Relaxed surfaces of AlBO3 (R-3c)

Miller indices refer to the conventional cell with roughly a = 4.5 Å, c = 13.7 Å. A slab's termination, or an adsorbate's site, needn't be the most stable one. Unless it was free, the lattice is the bulk crystal's, which may come from another functional.

A (10-14) slab (12 Al, 12 B and 36 O atoms), relaxed in r2SCAN with the first 24 atoms held:
60
Lattice="4.4649 0 0 0 6.899 0 0 0 28.3523" pbc="T T F"
O 2.921 0.287 11.115
O 1.544 3.736 11.115
O 0.689 1.393 12.099
O 3.776 4.843 12.099
Al 2.232 0.56 12.891
B 0 2.285 12.891
O 3.087 2.285 12.891
Al 2.232 4.009 12.891
B 0 5.734 12.891
O 1.377 5.734 12.891
O 0.689 3.176 13.684
O 3.776 6.626 13.684
O 1.544 0.833 14.668
O 2.921 4.283 14.668
Al 0 0 15.461
B 2.232 1.725 15.461
O 3.61 1.725 15.461
Al 0 3.45 15.461
O 0.855 5.174 15.461
B 2.232 5.174 15.461
O 1.544 2.616 16.254
O 2.921 6.066 16.254
O 0.689 0.273 17.238
O 3.776 3.723 17.238
O 0.792 2.454 6.97
O 3.673 5.903 6.97
B 0.065 3.358 7.633
O 3.126 3.372 7.62
O 1.339 6.822 7.62
B 4.4 6.808 7.633
Al 2.149 1.68 7.859
Al 2.315 5.129 7.859
O 3.743 0.843 8.485
O 0.722 4.293 8.485
O 1.532 1.927 9.582
O 2.933 5.377 9.582
Al 4.444 1.102 10.293
B 2.233 2.836 10.344
O 3.606 2.838 10.3
Al 0.021 4.552 10.293
O 0.859 6.288 10.3
B 2.232 6.285 10.344
B 0 1.174 18.009
B 0 4.623 18.009
O 3.091 1.171 18.053
Al 2.254 2.907 18.06
O 1.373 4.62 18.053
Al 2.211 6.357 18.06
O 0.701 2.082 18.77
O 3.764 5.531 18.77
O 2.955 3.166 19.867
O 1.51 6.616 19.867
Al 0.083 2.33 20.494
Al 4.382 5.779 20.494
O 3.572 0.637 20.732
B 2.168 0.651 20.72
O 0.893 4.087 20.732
B 2.297 4.101 20.72
O 1.441 1.556 21.382
O 3.024 5.005 21.382
